Relaxed point defects in CaAgP (P-62m)

Each is one defect in a periodic cell, named by the atoms that it adds and removes. Nearby atoms may have rearranged, and its site needn't be the most stable one. Unless it was free, the lattice is the bulk crystal's, which may come from another functional.

One P vacancy (Ag18Ca18P17, charge -3), relaxed in r2SCAN:
53
Lattice="3.5155 -6.089 8.3681 -7.031 0 8.3681 -3.5155 -6.089 -8.3681" pbc="T T T"
Ag -5.14 -6.101 -6.357
Ag -2.691 -4.687 -6.363
P -3.513 -6.095 -4.057
Ag -2.621 -7.637 -2.073
Ag -5.326 -6.076 -2.071
Ag -2.624 -4.515 -2.066
Ca -1.397 -9.754 0.001
Ca -4.987 -8.575 -0.006
Ca -7.865 -6.136 -0.002
P -3.513 -6.094 0.027
Ca -0.628 -6.058 -0.004
Ca -4.967 -3.576 -0.003
Ca -1.301 -2.352 -0.002
P -3.52 -10.142 2.094
P -7.01 -8.12 2.101
P -0.004 -8.111 2.093
Ag -2.622 -7.636 2.061
Ag -5.313 -6.08 2.075
Ag -2.626 -4.529 2.079
P -7.056 -4.057 2.077
P -0.009 -4.08 2.103
P -3.506 -2.006 2.076
Ca -1.437 -9.686 4.163
Ca -4.983 -8.596 4.183
Ca -7.694 -6.09 4.183
P -3.513 -6.094 4.167
Ca -0.611 -6.072 4.184
Ca -4.977 -3.559 4.216
Ca -1.424 -2.473 4.182
P -3.547 -10.137 6.273
P -7.034 -8.108 6.271
P 0.005 -8.085 6.276
Ag -2.629 -7.624 6.257
Ag -5.294 -6.091 6.272
Ag -2.624 -4.55 6.273
P -7.042 -4.068 6.255
P -0.005 -4.053 6.272
P -3.504 -2.025 6.256
Ag -6.211 -10.775 6.37
Ag 1.896 -6.094 6.366
Ag -6.187 -1.464 6.381
P -3.487 -6.138 8.322
Ca -5.014 -8.625 8.361
Ca -0.572 -6.059 8.36
Ca -4.996 -3.525 8.366
Ag -6.186 -1.465 10.308
Ag -2.626 -7.631 10.414
Ag -5.298 -6.096 10.442
Ag -2.618 -4.549 10.44
P -3.503 -6.108 12.417
Ca -4.959 -8.58 12.537
Ca -0.637 -6.085 12.537
Ca -4.959 -3.589 12.543

One P vacancy (Ag18Ca18P17, charge +1), relaxed in r2SCAN:
53
Lattice="3.5155 -6.089 8.3681 -7.031 0 8.3681 -3.5155 -6.089 -8.3681" pbc="T T T"
Ag -2.666 -7.557 -6.261
Ag -5.204 -6.11 -6.292
Ag -2.652 -4.636 -6.288
P -3.508 -6.107 -4.192
Ag -2.633 -7.617 -2.059
Ag -5.312 -6.08 -2.075
Ag -2.627 -4.531 -2.073
Ca -1.425 -9.712 0.006
Ca -4.966 -8.591 -0.007
Ca -7.694 -6.077 -0.005
P -3.513 -6.096 -0.026
Ca -0.626 -6.081 -0.007
Ca -4.976 -3.564 -0.005
Ca -1.432 -2.467 -0.006
P -3.508 -10.156 2.083
P -7.059 -8.099 2.077
P 0.002 -8.128 2.08
Ag -2.639 -7.608 2.077
Ag -5.308 -6.084 2.071
Ag -2.624 -4.535 2.068
P -7.059 -4.061 2.077
P -0.003 -4.026 2.078
P -3.5 -2.006 2.076
Ca -1.458 -9.651 4.178
Ca -4.976 -8.596 4.168
Ca -7.641 -6.079 4.202
P -3.499 -6.117 4.159
Ca -0.615 -6.076 4.168
Ca -4.961 -3.587 4.181
Ca -1.461 -2.514 4.2
Ag -6.177 -1.477 6.228
Ag -6.17 -10.715 6.274
P -3.551 -10.145 6.28
P -7.03 -8.136 6.277
P 0.013 -8.085 6.281
Ag -2.633 -7.618 6.291
Ag -5.278 -6.102 6.273
Ag 1.819 -6.101 6.275
Ag -2.623 -4.57 6.273
P 0.014 -4.069 6.276
P -7.033 -4.035 6.275
P -3.537 -2.016 6.277
Ca -4.984 -8.596 8.367
P -3.492 -6.127 8.377
Ca -0.609 -6.067 8.367
Ca -4.956 -3.597 8.363
Ag -2.626 -7.629 10.445
Ag -5.289 -6.091 10.428
Ag -2.627 -4.553 10.427
Ca -4.978 -8.597 12.538
Ca -0.611 -6.077 12.537
Ca -4.977 -3.561 12.547
P -3.515 -6.086 12.561

One P vacancy (Ag18Ca18P17, charge -1), relaxed in r2SCAN:
53
Lattice="3.5155 -6.089 8.3681 -7.031 0 8.3681 -3.5155 -6.089 -8.3681" pbc="T T T"
Ag -5.179 -6.083 -6.374
Ag -2.688 -4.644 -6.374
P -3.493 -6.131 -4.209
Ag -2.625 -7.629 -2.109
Ag -5.293 -6.092 -2.084
Ag -2.625 -4.553 -2.083
Ca -1.443 -9.677 0.026
Ca -4.973 -8.577 -0.011
Ca -7.774 -6.12 -0.009
P -3.503 -6.111 -0.009
Ca -0.632 -6.068 -0.011
Ca -4.966 -3.578 -0.003
Ca -1.358 -2.421 -0.01
P -3.546 -10.128 2.094
P -7.032 -8.108 2.073
P -0.003 -8.082 2.092
Ag -2.638 -7.605 2.081
Ag -5.299 -6.078 2.078
Ag -2.634 -4.539 2.078
P -7.056 -4.059 2.075
P -0.01 -4.053 2.075
P -3.503 -2.007 2.075
Ca -1.44 -9.68 4.146
Ca -4.978 -8.589 4.184
Ca -7.656 -6.085 4.178
P -3.519 -6.085 4.185
Ca -0.621 -6.072 4.183
Ca -4.981 -3.552 4.221
Ca -1.448 -2.502 4.178
P -7.053 -4.076 6.249
Ag -6.182 -10.733 6.332
P -3.536 -10.145 6.27
P -7.036 -8.154 6.269
P 0.006 -8.099 6.272
Ag -2.626 -7.629 6.282
Ag -5.291 -6.101 6.279
Ag 1.839 -6.102 6.327
Ag -2.617 -4.558 6.28
P 0.032 -4.072 6.269
P -3.491 -2.02 6.252
Ag -6.196 -1.447 6.425
Ca -4.983 -3.55 8.334
Ca -4.999 -8.605 8.383
P -3.49 -6.134 8.363
Ca -0.595 -6.061 8.383
Ag -2.629 -7.623 10.443
Ag -5.286 -6.071 10.444
Ag -2.644 -4.548 10.442
Ag -6.161 -1.505 10.422
Ca -4.969 -8.598 12.545
P -3.499 -6.113 12.547
Ca -0.615 -6.085 12.545
Ca -4.968 -3.575 12.538

One P vacancy (Ag18Ca18P17, charge -2, atomic moments summing to 0.5 μB), loosely relaxed in r2SCAN:
53
Lattice="3.5155 -6.089 8.3681 -7.031 0 8.3681 -3.5155 -6.089 -8.3681" pbc="T T T"
Ag -5.154 -6.095 -6.356
Ag -2.691 -4.671 -6.358
Ag -2.664 -7.561 -6.338
P -3.5 -6.117 -4.084
Ag -2.62 -7.638 -2.081
Ag -5.32 -6.084 -2.073
Ag -2.619 -4.525 -2.071
Ca -1.402 -9.755 0.012
Ca -4.974 -8.578 -0.01
Ca -7.843 -6.118 -0.001
P -3.51 -6.099 0.016
Ca -0.632 -6.065 -0.009
Ca -4.967 -3.581 -0.004
Ca -1.324 -2.361 -0.002
P -3.528 -10.134 2.093
P -7.028 -8.109 2.093
P -0.007 -8.1 2.092
Ag -2.629 -7.623 2.061
Ag -5.31 -6.078 2.074
Ag -2.63 -4.53 2.076
P -7.059 -4.057 2.076
P -0.01 -4.058 2.093
P -3.505 -2.004 2.075
Ca -1.439 -9.688 4.16
Ca -4.972 -8.597 4.181
Ca -7.677 -6.081 4.19
P -3.514 -6.093 4.169
Ca -0.617 -6.076 4.181
Ca -4.976 -3.564 4.213
Ca -1.438 -2.486 4.189
Ag -6.199 -10.764 6.347
P -3.544 -10.141 6.277
P -7.033 -8.14 6.267
P 0.007 -8.09 6.278
Ag -2.626 -7.629 6.26
Ag -5.291 -6.099 6.273
Ag 1.877 -6.102 6.343
Ag -2.62 -4.557 6.275
P -7.04 -4.059 6.252
P 0.021 -4.069 6.266
P -3.512 -2.023 6.252
Ag -6.196 -1.447 6.372
P -3.486 -6.139 8.33
Ca -5.004 -8.613 8.372
Ca -0.585 -6.055 8.372
Ca -4.984 -3.548 8.354
Ag -2.626 -7.629 10.421
Ag -5.296 -6.084 10.44
Ag -2.629 -4.545 10.439
P -3.505 -6.104 12.439
Ca -4.963 -8.58 12.535
Ca -0.634 -6.076 12.536
Ca -4.966 -3.582 12.534

One Ag vacancy (Ag17Ca18P18, charge -1), loosely relaxed in r2SCAN:
53
Lattice="3.5155 -6.089 8.3681 -7.031 0 8.3681 -3.5155 -6.089 -8.3681" pbc="T T T"
P -3.492 -6.115 -4.208
Ag -2.618 -7.588 -2.093
Ag -5.281 -6.085 -2.08
Ag -2.616 -4.58 -2.087
Ca -1.457 -9.657 0.001
Ca -4.98 -8.539 0.046
P -3.473 -6.111 -0.01
Ca -0.613 -6.066 -0.018
Ca -4.99 -3.641 0.048
Ca -1.438 -2.528 0.001
Ca -7.587 -6.079 0.078
Ag 0.875 -10.623 2.091
P -3.534 -10.144 2.099
P -7.059 -8.156 2.084
P -0.015 -8.095 2.083
Ag -2.63 -7.572 2.089
Ag -2.637 -4.602 2.096
P -0.025 -4.074 2.098
P -7.068 -4.026 2.093
P -3.513 -2.037 2.085
Ca -4.979 -8.538 4.136
Ca -7.592 -6.089 4.09
Ca -4.971 -3.63 4.135
Ca -1.448 -9.657 4.191
P -3.473 -6.112 4.198
Ca -0.614 -6.082 4.207
Ca -1.452 -2.51 4.186
Ag -5.284 -6.087 6.238
Ag -6.125 -10.638 6.276
P -3.518 -10.155 6.263
P -7.01 -8.111 6.269
P 0.014 -8.129 6.301
Ag -2.623 -7.617 6.262
Ag 1.753 -6.089 6.299
Ag -2.622 -4.552 6.274
P -7.025 -4.065 6.25
P 0 -4.048 6.292
P -3.5 -2.023 6.269
Ag -6.124 -1.538 6.266
Ca -4.951 -8.598 8.367
P -3.506 -6.117 8.355
Ca -0.627 -6.075 8.372
Ca -4.964 -3.585 8.366
P -6.998 -0.027 8.367
Ag -2.655 -7.606 10.456
Ag -5.293 -6.083 10.461
Ag 1.75 -6.084 10.459
Ag -2.657 -4.566 10.461
Ag -6.149 -1.551 10.45
Ca -4.967 -8.596 12.55
P -3.503 -6.116 12.573
Ca -0.62 -6.087 12.556
Ca -4.96 -3.574 12.557

One interstitial P atom (Ag18Ca18P19, charge +1), loosely relaxed in r2SCAN:
55
Lattice="3.5155 -6.089 8.3681 -7.031 0 8.3681 -3.5155 -6.089 -8.3681" pbc="T T T"
P -3.491 -6.084 -4.208
Ag -2.636 -7.544 -2.066
Ag -5.259 -6.057 -2.096
Ag -2.657 -4.564 -2.014
Ca -4.943 -8.523 -0.053
Ca -1.476 -9.611 -0.021
Ca -7.603 -6.059 -0.013
P -3.491 -6.08 0.028
Ca -0.617 -6.041 0.028
Ca -4.95 -3.571 0.026
Ca -1.461 -2.511 -0.001
P -3.471 -10.091 2.047
P -7.035 -8.033 2.024
Ag -9.669 -7.562 2.033
Ag -1.753 -12.147 2.063
P -0.019 -8.098 2.099
Ag -2.629 -7.586 2.092
Ag -5.274 -6.066 2.118
Ag -2.632 -4.524 2.129
P -7.044 -4.065 2.074
P -0.014 -4.034 2.08
P -3.497 -2.005 2.075
Ca -1.479 -9.653 4.181
Ca -4.937 -8.551 4.196
Ca -7.636 -6.071 4.181
P -3.474 -6.064 4.192
Ca -0.592 -6.072 4.183
Ca -4.994 -3.545 4.184
Ca -1.451 -2.486 4.178
P -3.461 -10.082 6.32
P -0.015 -8.112 6.277
Ag -2.612 -7.582 6.277
Ag 1.726 -6.106 6.271
Ag -5.269 -6.05 6.263
Ag -2.632 -4.52 6.256
P -7.052 -4.065 6.291
P -0.01 -4.044 6.271
P -3.51 -2.004 6.261
Ag -6.155 -1.583 6.303
P -7.024 -8.013 6.356
Ag -6.098 -10.533 6.622
Ca -0.588 -6.063 8.349
P -7.028 -0.026 8.317
Ca -4.933 -8.506 8.423
P -3.479 -6.072 8.379
Ca -4.98 -3.547 8.363
Ag -2.58 -4.45 10.168
Ag -6.168 -10.647 10.351
Ag -2.605 -7.653 10.416
Ag -5.297 -6.077 10.463
Ca -5.12 -8.855 12.546
P -3.74 -6.594 12.505
Ca -0.486 -6.089 12.543
P -2.819 -4.786 12.591
Ca -5.095 -3.393 12.551

One interstitial P atom (Ag18Ca18P19, charge -1), loosely relaxed in r2SCAN:
55
Lattice="3.5155 -6.089 8.3681 -7.031 0 8.3681 -3.5155 -6.089 -8.3681" pbc="T T T"
P -3.488 -6.135 -8.224
Ag -2.62 -7.639 -6.202
Ag -5.309 -6.094 -6.217
Ag -2.611 -4.536 -6.216
P -3.496 -6.119 -4.139
Ag -5.32 -6.091 -2.154
Ag -2.61 -4.526 -2.153
Ag -2.614 -7.645 -2.125
Ca -1.436 -9.691 0.021
Ca -4.926 -8.527 -0.031
Ca -7.661 -6.077 0.022
P -3.496 -6.119 -0.029
Ca -0.7 -6.08 -0.029
Ca -4.919 -3.662 -0.043
Ca -1.444 -2.496 0.021
P -3.466 -10.118 2.119
P -0.049 -8.145 2.112
P -7.004 -8.035 2.123
Ag -2.639 -7.606 2.1
Ag -5.258 -6.082 2.086
Ag -2.65 -4.576 2.087
P -7.018 -4.128 2.113
P -0.083 -4.041 2.127
P -3.46 -2.073 2.107
Ca -1.44 -9.671 4.209
Ca -4.936 -8.523 4.236
Ca -7.643 -6.078 4.214
P -3.506 -6.103 4.187
Ca -0.695 -6.081 4.236
Ca -4.933 -3.622 4.239
Ca -1.463 -2.505 4.213
P -3.477 -10.132 6.304
P -7.009 -8.054 6.314
P -0.03 -8.141 6.311
Ag -2.627 -7.626 6.34
Ag -5.285 -6.073 6.34
Ag -2.641 -4.547 6.333
P -7.032 -4.104 6.31
P -0.062 -4.044 6.31
P -3.473 -2.048 6.315
Ag -6.003 -10.375 6.472
Ag 1.444 -6.076 6.467
Ag -6.006 -1.774 6.505
P -3.506 -6.093 8.303
Ca -4.922 -8.521 8.484
Ca -0.701 -6.078 8.48
Ca -4.928 -3.642 8.496
Ag -2.46 -7.914 10.382
Ag -5.636 -6.078 10.401
Ag -2.463 -4.247 10.397
P -3.509 -6.097 11.5
Ca -4.883 -8.424 12.588
Ca -0.808 -6.078 12.587
Ca -4.877 -3.723 12.589
P -3.512 -6.091 13.622

One interstitial Ca atom (Ag18Ca19P18, charge +2), loosely relaxed in r2SCAN:
55
Lattice="3.5155 -6.089 8.3681 -7.031 0 8.3681 -3.5155 -6.089 -8.3681" pbc="T T T"
P -3.485 -6.134 -4.254
Ca -0.991 -10.46 -2.088
Ag -2.641 -7.602 -2.1
Ag -5.236 -6.086 -2.099
Ag -2.655 -4.595 -2.096
P -0.063 -12.062 -0.037
Ca -4.996 -8.563 0.005
P -3.485 -6.139 0.043
Ca -0.63 -6.041 0.005
Ca -7.534 -6.08 0.076
Ca -4.958 -3.593 0.057
Ca -1.509 -2.59 0.067
Ca -1.607 -9.388 0.396
P -3.602 -10.13 2.142
P -6.997 -8.061 2.055
P 0.029 -8.031 2.139
Ag -2.662 -4.551 2.146
P -0.066 -4.053 2.052
P -7.032 -4.041 2.083
P -3.529 -2.014 2.083
Ag -5.269 -6.059 2.151
Ag -2.705 -7.487 2.276
Ca -1.438 -9.676 4.163
Ca -7.646 -6.039 4.173
Ca -4.961 -3.578 4.175
Ca -1.494 -2.48 4.172
Ca -5.002 -8.61 4.257
P -3.523 -6.069 4.265
Ca -0.588 -6.064 4.254
Ag -5.49 -11.129 6.248
Ag 1.838 -6.898 6.203
P -3.346 -10.101 6.285
P -0.122 -8.239 6.295
P -7.04 -7.988 6.283
Ag -2.653 -7.579 6.279
Ag -5.307 -6.03 6.292
Ag -2.667 -4.507 6.293
P -7.063 -4.029 6.268
P -0.106 -3.984 6.278
P -3.523 -1.985 6.271
Ag -6.08 -1.645 6.258
Ca -4.981 -8.604 8.325
Ca -0.6 -6.073 8.324
P -3.507 -6.098 8.363
Ca -4.96 -3.584 8.355
Ag -6.233 -1.382 10.262
Ag -6.155 -10.606 10.425
Ag -2.652 -7.58 10.431
Ag -5.283 -6.06 10.418
Ag 1.715 -6.057 10.433
Ag -2.655 -4.54 10.417
Ca -5.119 -3.306 12.157
Ca -4.967 -8.69 12.43
Ca -0.545 -6.127 12.44
P -3.561 -6.012 12.567

One interstitial Ca atom (Ag18Ca19P18, charge +1, atomic moments summing to 0.5 μB), loosely relaxed in r2SCAN:
55
Lattice="3.5155 -6.089 8.3681 -7.031 0 8.3681 -3.5155 -6.089 -8.3681" pbc="T T T"
P -3.477 -6.147 -4.238
Ca -0.975 -10.492 -2.097
Ag -2.636 -7.608 -2.1
Ag -5.235 -6.095 -2.105
Ag -2.647 -4.602 -2.102
P -0.082 -12.033 -0.015
Ca -4.993 -8.565 0.003
P -3.485 -6.14 0.047
Ca -0.632 -6.042 0.004
Ca -7.55 -6.088 0.083
Ca -4.952 -3.594 0.057
Ca -1.497 -2.583 0.076
Ca -1.595 -9.415 0.391
P -0.079 -4.051 2.047
P -3.614 -10.118 2.143
P -6.992 -8.049 2.056
P 0.024 -8.016 2.145
Ag -2.665 -4.556 2.149
P -7.026 -4.038 2.075
P -3.533 -2.018 2.082
Ag -5.262 -6.059 2.153
Ag -2.7 -7.496 2.282
Ca -1.441 -9.692 4.153
Ca -7.646 -6.032 4.173
Ca -4.973 -3.568 4.18
Ca -1.492 -2.483 4.172
Ca -5 -8.623 4.258
P -3.527 -6.063 4.266
Ca -0.574 -6.054 4.256
Ag 1.829 -6.91 6.22
Ag -5.475 -11.126 6.255
P -3.316 -10.094 6.284
P -0.143 -8.262 6.285
P -7.038 -7.991 6.275
Ag -2.654 -7.575 6.289
Ag -5.31 -6.033 6.292
Ag -2.662 -4.506 6.293
P -7.055 -4.021 6.274
P -0.105 -3.985 6.276
P -3.533 -1.988 6.271
Ag -6.091 -1.623 6.273
Ca -4.997 -8.613 8.321
P -3.503 -6.104 8.348
Ca -0.583 -6.063 8.32
Ca -4.963 -3.579 8.367
Ag -6.23 -1.387 10.257
Ag -6.148 -10.609 10.429
Ag -2.652 -7.578 10.432
Ag -5.285 -6.054 10.417
Ag 1.714 -6.064 10.436
Ag -2.658 -4.537 10.417
Ca -5.12 -3.317 12.157
Ca -4.949 -8.676 12.426
Ca -0.563 -6.126 12.434
P -3.589 -5.968 12.522

P in place of one Ca atom (Ag18Ca17P19, charge +1), relaxed in r2SCAN:
54
Lattice="3.5155 -6.089 8.3681 -7.031 0 8.3681 -3.5155 -6.089 -8.3681" pbc="T T T"
Ag -5.289 -6.084 -6.239
P -3.474 -6.11 -4.204
Ag -2.597 -7.605 -2.079
Ag -5.132 -6.085 -2.126
Ag -2.588 -4.534 -2.078
P -7.632 -6.122 -0.961
Ca -1.471 -9.656 0.026
Ca -5.005 -8.535 0.048
P -3.465 -6.101 0.015
Ca -0.589 -6.076 0.025
Ca -5.009 -3.628 0.039
Ca -1.455 -2.526 0.017
P -0.012 -0.033 0.017
Ag -9.597 -7.58 2.044
Ag -5.408 -6.08 1.995
Ag -9.595 -4.607 2.029
P -3.527 -10.141 2.106
P -7.014 -8.147 2.134
P 0.016 -8.118 2.084
Ag -2.639 -7.604 2.095
Ag -2.635 -4.563 2.1
P 0.001 -4.054 2.101
P -7.026 -4.024 2.139
P -3.504 -2.027 2.087
Ca -1.403 -9.656 4.142
Ca -4.983 -3.602 4.147
Ca -1.417 -2.498 4.138
Ca -5.006 -8.573 4.159
Ca -7.624 -6.089 4.172
P -3.504 -6.122 4.185
Ca -0.609 -6.088 4.179
P -3.521 -1.905 6.234
Ag -6.201 -10.66 6.322
P -3.541 -10.302 6.263
P -6.99 -8.128 6.307
P -0.038 -8.139 6.298
Ag -2.593 -7.547 6.269
Ag -5.259 -6.081 6.305
Ag 1.712 -6.073 6.308
Ag -2.595 -4.609 6.305
P -6.992 -4.059 6.29
P -0.047 -4.011 6.284
Ag -6.196 -1.514 6.287
Ca -4.949 -8.651 8.418
P -3.514 -6.117 8.376
Ca -0.619 -6.071 8.393
Ca -4.966 -3.526 8.419
Ag -2.638 -7.614 10.452
Ag -5.282 -6.089 10.462
Ag -2.65 -4.558 10.471
Ca -4.976 -8.603 12.544
Ca -0.649 -6.093 12.477
P -3.519 -6.114 12.573
Ca -4.958 -3.562 12.556

P in place of one Ca atom (Ag18Ca17P19, charge -1), relaxed in r2SCAN:
54
Lattice="3.5155 -6.089 8.3681 -7.031 0 8.3681 -3.5155 -6.089 -8.3681" pbc="T T T"
Ag -2.676 -4.611 -6.319
P -3.486 -6.126 -4.207
Ag -2.641 -7.633 -2.099
Ag -5.324 -6.145 -2.085
Ag -2.624 -4.602 -2.116
Ca -1.5 -9.685 0.014
Ca -5.057 -8.493 0.013
P -3.371 -6.145 0.005
Ca -0.557 -6.084 -0.005
P -7.286 -5.218 -0.012
Ca -4.872 -3.671 -0.002
Ca -1.459 -2.541 -0.011
Ag -9.621 -7.585 2.037
P -7 -4.043 2.01
P 0.012 -8.133 2.099
Ag -2.632 -7.646 2.104
Ag -5.302 -6.14 2.124
Ag -2.613 -4.595 2.097
P 0.007 -4.063 2.083
P -3.518 -2.052 2.081
P -3.551 -10.159 2.155
P -7.02 -8.154 2.182
Ca -1.421 -9.693 4.185
Ca -4.997 -8.614 4.224
P -3.49 -6.157 4.195
Ca -7.655 -6.118 4.167
Ca -0.624 -6.085 4.188
Ca -4.925 -3.593 4.171
Ca -1.434 -2.499 4.158
P -7.029 -4.066 6.211
P -3.506 -2.068 6.188
Ag -6.224 -10.708 6.315
P -7.033 -8.132 6.286
P 0 -8.141 6.254
Ag -2.63 -7.628 6.324
Ag -5.28 -6.077 6.274
Ag 1.692 -6.114 6.319
Ag -2.626 -4.552 6.272
P -0.036 -4.06 6.281
Ag -6.125 -1.515 6.293
P -3.51 -10.136 6.351
Ca -5.033 -8.612 8.367
P -3.526 -6.1 8.361
Ca -0.621 -6.08 8.372
P 3.388 -6.138 8.362
Ca -4.934 -3.457 8.364
Ag -2.643 -7.63 10.388
Ag 1.696 -6.112 10.419
Ag -5.274 -6.077 10.459
Ag -2.639 -4.565 10.487
Ca -4.98 -8.597 12.541
P -3.5 -6.149 12.552
Ca -0.638 -6.126 12.563
Ca -4.979 -3.602 12.566

P in place of one Ca atom (Ag18Ca17P19, charge -3), loosely relaxed in r2SCAN:
54
Lattice="3.5155 -6.089 8.3681 -7.031 0 8.3681 -3.5155 -6.089 -8.3681" pbc="T T T"
P -3.445 -6.177 -4.213
Ag -2.634 -7.636 -2.079
Ag -5.191 -6.176 -2.06
Ag -2.628 -4.598 -2.074
P -7.803 -5.133 -1.117
Ca -5.052 -8.556 0.03
P -3.468 -6.139 0.044
Ca -0.593 -6.098 0.026
Ca -5.049 -3.678 0.032
Ca -1.491 -2.548 0.038
Ca -1.482 -9.688 0.053
Ag -9.608 -7.601 2.038
Ag -5.425 -6.098 2.049
Ag -9.532 -4.644 1.987
P -3.551 -10.176 2.102
P 0.044 -8.123 2.068
Ag -2.649 -7.643 2.105
Ag -2.658 -4.577 2.123
P -0.014 -4.075 2.103
P -3.546 -2.06 2.132
Ag -1.865 -0.043 2.128
P -7.008 -8.169 2.181
P -7.007 -3.996 2.268
Ca -1.277 -9.709 4.044
P -3.52 -6.131 4.133
Ca -4.926 -8.62 4.244
Ca -7.628 -6.083 4.204
Ca -0.607 -6.101 4.182
Ca -4.953 -3.602 4.234
Ca -1.454 -2.519 4.184
P -3.037 -9.959 6.031
Ag -6.461 -10.651 6.248
P -3.464 -2.174 6.246
P -7.049 -8.108 6.305
P 0.052 -8.118 6.281
Ag -2.587 -7.5 6.294
Ag -5.264 -6.114 6.339
Ag 1.694 -6.115 6.331
Ag -2.617 -4.592 6.254
P -7.037 -4.076 6.344
P -0.009 -4.081 6.293
Ag -6.108 -1.52 6.391
Ca -4.894 -8.74 8.337
P -3.515 -6.114 8.418
Ca -0.614 -6.108 8.406
Ca -4.911 -3.518 8.398
P 3.297 -6.151 8.485
Ag -2.612 -7.609 10.494
Ag -5.272 -6.107 10.478
Ag -2.627 -4.571 10.544
Ca -5.006 -3.558 12.547
Ca -4.929 -8.603 12.597
P -3.547 -6.111 12.583
Ca -0.64 -6.038 12.77

P in place of one Ca atom (Ag18Ca17P19, charge -5), loosely relaxed in r2SCAN:
54
Lattice="3.5155 -6.089 8.3681 -7.031 0 8.3681 -3.5155 -6.089 -8.3681" pbc="T T T"
Ag -2.633 -4.621 -6.234
P -3.583 -6.134 -4.157
Ag -5.378 -5.972 -2.198
Ag -2.694 -7.631 -2.078
Ag -2.586 -4.603 -2.052
P -6.848 -5.658 -0.079
Ca -1.492 -9.645 -0.014
Ca -5.279 -8.063 -0.013
Ca -0.413 -6.159 0.017
P -3.134 -6.093 0.022
Ca -4.968 -3.788 -0.003
Ca -1.462 -2.52 0.014
P -3.569 -10.14 2.002
Ag -2.615 -7.639 2.048
P 0.051 -8.154 2.106
Ag -9.636 -7.597 2.072
Ag -5.537 -6.001 2.143
Ag -2.569 -4.578 2.08
P 0.01 -4.045 2.118
P -3.53 -2.024 2.069
P -7.103 -8.268 2.252
P -7.116 -3.912 2.428
P -3.525 -6.105 4.024
Ca -1.452 -9.64 4.122
Ca -5.003 -8.511 4.072
Ca -0.641 -6.097 4.161
Ca -4.989 -3.62 4.181
Ca -1.497 -2.51 4.171
Ca -7.704 -6.094 4.259
P -3.553 -9.912 5.901
P -3.555 -2.231 6.13
Ag -6.119 -10.683 6.236
Ag -2.668 -4.626 6.234
P -7.018 -8.145 6.29
P -0.035 -8.116 6.29
Ag -2.622 -7.584 6.264
Ag -5.219 -6.17 6.282
P -7.041 -4.059 6.35
P -0.067 -4.06 6.263
Ag -6.091 -1.518 6.33
Ag 1.693 -6.09 6.361
Ca -4.766 -9.051 8.351
P -3.579 -6.173 8.396
P 3.459 -6.082 8.382
Ca -0.688 -6.05 8.357
Ca -4.919 -3.52 8.376
Ag 1.689 -6.086 10.392
Ag -2.643 -4.576 10.45
Ag -2.633 -7.624 10.466
Ag -5.238 -6.145 10.496
P -3.514 -6.152 12.63
Ca -0.633 -6.066 12.556
Ca -4.978 -3.628 12.613
Ca -4.995 -8.557 12.674

P in place of one Ca atom (Ag18Ca17P19, charge -2, atomic moments summing to 0.6 μB), loosely relaxed in r2SCAN:
54
Lattice="3.5155 -6.089 8.3681 -7.031 0 8.3681 -3.5155 -6.089 -8.3681" pbc="T T T"
P -3.449 -6.166 -4.209
Ag -2.619 -7.632 -2.078
Ag -5.181 -6.173 -2.082
Ag -2.613 -4.596 -2.08
P -7.783 -5.226 -1.074
Ca -5.047 -8.546 0.032
P -3.461 -6.138 0.043
Ca -0.592 -6.1 0.031
Ca -5.014 -3.678 0.046
Ca -1.492 -2.553 0.039
Ca -1.496 -9.683 0.056
Ag -9.61 -7.601 2.043
Ag -9.544 -4.647 1.985
P -3.555 -10.17 2.107
P 0.042 -8.124 2.079
Ag -2.652 -7.633 2.114
Ag -5.413 -6.097 2.052
Ag -2.655 -4.587 2.138
P -0.011 -4.074 2.102
P -3.544 -2.059 2.132
P -7.01 -8.161 2.179
P -7.012 -4.003 2.235
Ca -1.299 -9.707 4.061
Ca -4.938 -8.625 4.229
Ca -7.631 -6.09 4.195
P -3.507 -6.134 4.171
Ca -0.604 -6.092 4.187
Ca -4.972 -3.595 4.226
Ca -1.444 -2.513 4.174
P -3.068 -10.007 6.08
P -3.475 -2.113 6.231
Ag -6.438 -10.667 6.281
P -7.021 -8.135 6.309
P 0.034 -8.12 6.282
Ag -2.574 -7.511 6.296
Ag -5.268 -6.1 6.332
Ag 1.69 -6.114 6.329
Ag -2.618 -4.576 6.261
P -7.03 -4.081 6.337
P -0.022 -4.063 6.296
Ag -6.114 -1.507 6.387
Ca -4.923 -8.705 8.373
P -3.512 -6.121 8.396
Ca -0.609 -6.099 8.406
Ca -4.922 -3.504 8.401
P 3.302 -6.156 8.473
Ag -2.62 -7.613 10.479
Ag -5.271 -6.099 10.476
Ag 1.662 -6.128 10.483
Ag -2.638 -4.567 10.526
Ca -4.929 -8.609 12.59
P -3.542 -6.113 12.582
Ca -5.001 -3.566 12.552
Ca -0.647 -6.047 12.68
